Relaxed point defects in PtPdIn2 (P-3m1)

Each is one defect in a periodic cell, named by the atoms that it adds and removes. Nearby atoms may have rearranged, and its site needn't be the most stable one. Unless it was free, the lattice is the bulk crystal's, which may come from another functional.

One Pd vacancy (In24Pd11Pt12), relaxed in r2SCAN:
47
Lattice="8.1822 0 -5.6039 -4.0911 7.086 -5.6039 4.0911 7.086 5.6039" pbc="T T T"
Pd 6.11 3.595 -8.411
Pd 0.058 7.083 -8.411
Pd 6.105 10.58 -8.411
In 4.099 4.803 -6.972
In 2.11 8.22 -6.972
In 6.064 8.235 -6.972
Pt 6.137 3.543 -5.604
Pt 2.049 3.564 -5.602
Pt 0 7.086 -5.604
Pt 4.091 7.086 -5.562
Pt 8.162 7.078 -5.602
Pt 2.062 10.615 -5.602
Pt 6.137 10.629 -5.604
In 8.174 2.283 -4.236
In 4.09 2.366 -4.226
In 2.024 5.916 -4.196
In 6.138 5.881 -4.196
In -2.11 5.952 -4.236
In 0.003 9.447 -4.226
In 8.179 9.446 -4.226
In 4.111 9.461 -4.196
In 6.209 13.023 -4.236
Pd 2.046 3.543 -2.802
Pd 6.163 3.491 -2.797
Pd -0.058 7.089 -2.797
Pd 4.091 7.086 -2.768
Pd 8.182 7.086 -2.802
Pd 2.046 10.629 -2.802
Pd 6.168 10.678 -2.797
In 2.067 1.17 -1.408
In 0.001 4.72 -1.378
In 4.105 4.704 -1.372
In 8.185 4.726 -1.378
In 2.022 8.265 -1.372
In 6.147 8.289 -1.372
In 10.226 8.291 -1.408
In -0.02 11.797 -1.408
In 4.088 11.811 -1.378
Pt 2.042 3.522 -0.002
Pt 4.091 7.086 0
Pt 8.203 7.094 -0.002
Pt 2.029 10.643 -0.002
In 2.035 5.883 1.372
In 6.161 5.907 1.372
In 4.077 9.468 1.372
Pd 4.091 7.086 2.768
Pt 4.091 7.086 5.562
